Relaxed structures from a DFT study of a stack of monoclinic HfO2(010) between Pt(111) electrodes

They can include metastable forms and reference structures, such as a clean host or a free molecule. Learned potentials proposed many of the starting structures, and made any amorphous part.

A periodic cell (Hf56O112Pt80), relaxed in r2SCAN:
248
Lattice="10.9768 0 0 3.1423 9.7328 0 -0.1696 0.1661 30.4492" pbc="T T T"
Pt 6.241 4.583 0.003
Pt 11.857 4.744 0.008
Pt 6.656 9.638 0.015
Pt 7.561 2.175 0.076
Pt 10.303 2.298 0.063
Pt 9.063 4.781 0.068
Pt 5.147 7.123 0.106
Pt 10.565 7.222 0.059
Pt 3.805 9.645 0.117
Pt 9.341 9.602 0.052
Pt 12.003 9.557 0.106
Pt 2.349 7.162 0.202
Pt 2.187 3.9 2.244
Pt 4.931 3.854 2.245
Pt 0.733 1.5 2.324
Pt 3.476 1.457 2.26
Pt 7.694 3.859 2.333
Pt 3.706 6.287 2.318
Pt 6.45 6.29 2.283
Pt 5.16 8.791 2.314
Pt 6.179 1.433 2.386
Pt 10.433 3.901 2.352
Pt 9.176 6.314 2.379
Pt 11.914 6.34 2.418
Pt 7.909 8.74 2.378
Pt 8.954 1.447 2.452
Pt 10.635 8.767 2.474
Pt 13.388 8.764 2.451
Pt 3.564 3.014 4.515
Pt 5.055 5.444 4.542
Pt 2.098 0.592 4.61
Pt 6.318 3.001 4.591
Pt 11.805 3.029 4.623
Pt 2.325 5.454 4.605
Pt 7.803 5.468 4.595
Pt 6.513 7.888 4.578
Pt 4.834 0.577 4.652
Pt 10.341 0.6 4.715
Pt 9.068 3.041 4.685
Pt 10.549 5.466 4.692
Pt 3.783 7.888 4.655
Pt 9.287 7.904 4.68
Pt 12.042 7.901 4.74
Pt 7.602 0.603 4.768
Pt 4.929 2.146 6.846
Pt 3.682 4.614 6.795
Pt 6.475 4.619 6.783
Pt 5.174 7.047 6.839
Pt 2.202 2.144 6.882
Pt 11.907 4.615 6.917
Pt 7.958 7.024 6.884
Pt 6.608 9.409 6.913
Pt 7.745 2.216 6.993
Pt 10.441 2.172 6.993
Pt 9.189 4.607 6.982
Pt 2.447 7.043 7.021
Pt 10.66 7.061 6.996
Pt 3.861 9.452 6.951
Pt 9.352 9.473 7.013
Pt 12.112 9.473 7.08
Pt 5.117 3.828 8.974
Pt 3.541 1.226 9.139
Pt 6.354 1.422 9.147
Pt 2.373 3.808 9.069
Pt 6.532 6.201 9.092
Pt 0.725 1.223 9.187
Pt 3.808 6.27 9.243
Pt 12.052 6.223 9.3
Pt 7.922 8.475 9.279
Pt 10.706 8.656 9.327
Pt 10.594 3.8 9.418
Pt 7.903 3.922 9.358
Pt 5.183 8.588 9.373
Pt 9.042 1.362 9.545
Pt 9.382 6.204 9.515
Pt 13.443 8.615 9.515
O 6.339 1.807 11.11
O 2.437 3.69 11.086
O 3.571 0.938 11.16
O 0.871 1.242 11.212
O 4.376 5.995 11.211
O 7.539 4.382 11.412
O 7.773 8.004 11.412
O 10.302 8.87 11.394
Hf 11.55 3.104 11.754
Hf 6.352 6.163 11.814
Hf 12.355 8.839 11.94
Hf 5.327 0.292 11.986
Hf 7.924 2.543 12.223
Hf 9.579 7.007 12.215
Hf 5.232 9.688 12.247
Hf 3.5 4.656 12.477
O 11.673 7.167 12.734
O 9.954 2.492 12.852
O 5.491 4.808 13.075
O 3.064 9.038 13.18
O 8.542 0.476 13.333
O 5.449 7.765 13.264
O 3.778 0.134 13.397
O 1.47 4.117 13.373
O 7.782 6.474 13.394
O 6.206 1.621 13.468
O 10.073 5.434 13.461
O 1.422 1.363 13.626
O 3.85 3.016 13.625
O 9.251 8.6 13.626
O 3.002 6.101 13.746
O 7.762 3.529 13.948
Hf 10.4 1.075 14.349
Hf 11.946 5.869 14.394
Hf 5.712 3.405 14.55
Hf 7.288 8.248 14.512
Hf 3.857 7.594 14.802
Hf 7.009 0.296 14.933
Hf 2.31 2.708 14.935
Hf 8.582 5.12 14.916
O 12.78 7.486 15.423
O 11.202 2.565 15.525
O 6.529 4.986 15.615
O 8.192 9.747 15.695
O 8.896 0.84 15.88
O 5.743 8.109 15.902
O 3.42 9.375 15.914
O 1.846 4.499 15.988
O 10.485 5.685 15.951
O 8.132 6.909 16.033
O 6.546 2.026 16.081
O 4.214 3.247 16.069
O 10.488 8.585 16.341
O 2.622 1.291 16.354
O 8.889 3.787 16.445
O 4.143 6.233 16.353
Hf 10.915 3.896 17.043
Hf 12.49 8.761 16.983
Hf 4.64 1.428 17.091
Hf 6.185 6.326 17.065
Hf 8.094 2.245 17.516
Hf 3.372 4.676 17.483
Hf 9.669 7.092 17.491
Hf 4.929 9.516 17.463
O 10.117 2.353 18.148
O 11.71 7.215 18.106
O 5.38 4.821 18.185
O 6.941 9.65 18.18
O 1.475 4.082 18.511
O 7.737 6.519 18.541
O 3.041 8.949 18.473
O 8.519 0.425 18.572
O 6.165 1.648 18.581
O 3.817 2.864 18.633
O 10.101 5.306 18.613
O 5.374 7.734 18.593
O 1.479 1.136 18.955
O 7.741 3.579 18.997
O 3.044 6.013 18.99
O 9.343 8.439 18.986
Hf 10.429 0.994 19.622
Hf 11.997 5.884 19.629
Hf 5.712 3.454 19.658
Hf 7.299 8.307 19.65
Hf 6.984 0.258 20.076
Hf 2.285 2.663 20.069
Hf 8.557 5.124 20.091
Hf 3.847 7.551 20.065
O 11.242 2.521 20.732
O 12.782 7.439 20.724
O 6.532 4.977 20.767
O 8.105 9.843 20.752
O 8.886 0.82 21.09
O 4.191 3.263 21.127
O 10.461 5.72 21.119
O 5.765 8.122 21.106
O 1.822 4.47 21.172
O 8.109 6.907 21.225
O 3.415 9.348 21.175
O 6.524 2.034 21.258
O 8.901 3.731 21.526
O 4.175 6.2 21.549
O 2.641 1.311 21.56
O 10.428 8.66 21.606
Hf 10.891 3.889 22.199
Hf 6.192 6.345 22.237
Hf 12.472 8.784 22.226
Hf 4.649 1.465 22.259
Hf 3.349 4.652 22.634
Hf 8.072 2.216 22.693
Hf 9.656 7.132 22.687
Hf 4.952 9.523 22.657
O 10.099 2.367 23.333
O 5.342 4.84 23.362
O 11.679 7.25 23.356
O 7.017 9.648 23.366
O 3.801 2.873 23.727
O 1.44 4.07 23.704
O 10.075 5.302 23.713
O 7.744 6.598 23.743
O 5.384 7.729 23.731
O 3.035 8.92 23.674
O 8.502 0.431 23.768
O 6.173 1.623 23.857
O 7.68 3.668 24.014
O 1.513 1.125 24.148
O 2.984 6.013 24.107
O 9.419 8.394 24.339
Hf 10.435 0.989 24.788
Hf 5.68 3.46 24.799
Hf 11.962 5.843 24.78
Hf 7.356 8.368 24.874
Hf 8.515 5.16 25.168
Hf 3.889 7.482 25.184
Hf 2.309 2.687 25.282
Hf 7.047 0.239 25.446
O 6.557 4.964 25.875
O 11.283 2.428 25.965
O 12.861 7.188 26.143
O 8.178 9.828 26.061
O 8.933 0.712 26.208
O 4.206 3.127 26.214
O 10.357 5.681 26.185
O 5.759 8.121 26.193
O 3.424 9.216 26.239
O 8.913 3.553 26.333
O 1.749 4.425 26.371
O 4.246 6.038 26.64
O 8.084 6.894 26.601
O 6.56 2.021 26.729
O 2.604 1.34 26.779
O 10.596 8.529 27.08
Hf 10.697 3.793 27.331
Hf 6.196 6.306 27.421
Hf 4.565 1.525 27.465
Hf 12.67 8.949 27.466
Hf 4.991 9.432 27.745
Hf 2.616 5.644 27.806
Hf 9.791 6.829 27.918
Hf 7.764 3.174 28
O 6.312 4.57 28.408
O 8.938 4.963 28.389
O 11.493 5.436 28.385
O 9.697 2.483 28.5
O 6.898 9.622 28.454
O 2.196 7.391 28.632
O 5.035 7.534 28.556
O 3.219 9.863 28.572
Pt 4.698 2.389 30.122
Pt 3.391 4.786 30.199
Pt 1.963 2.47 30.316
Pt 7.723 7.346 30.396
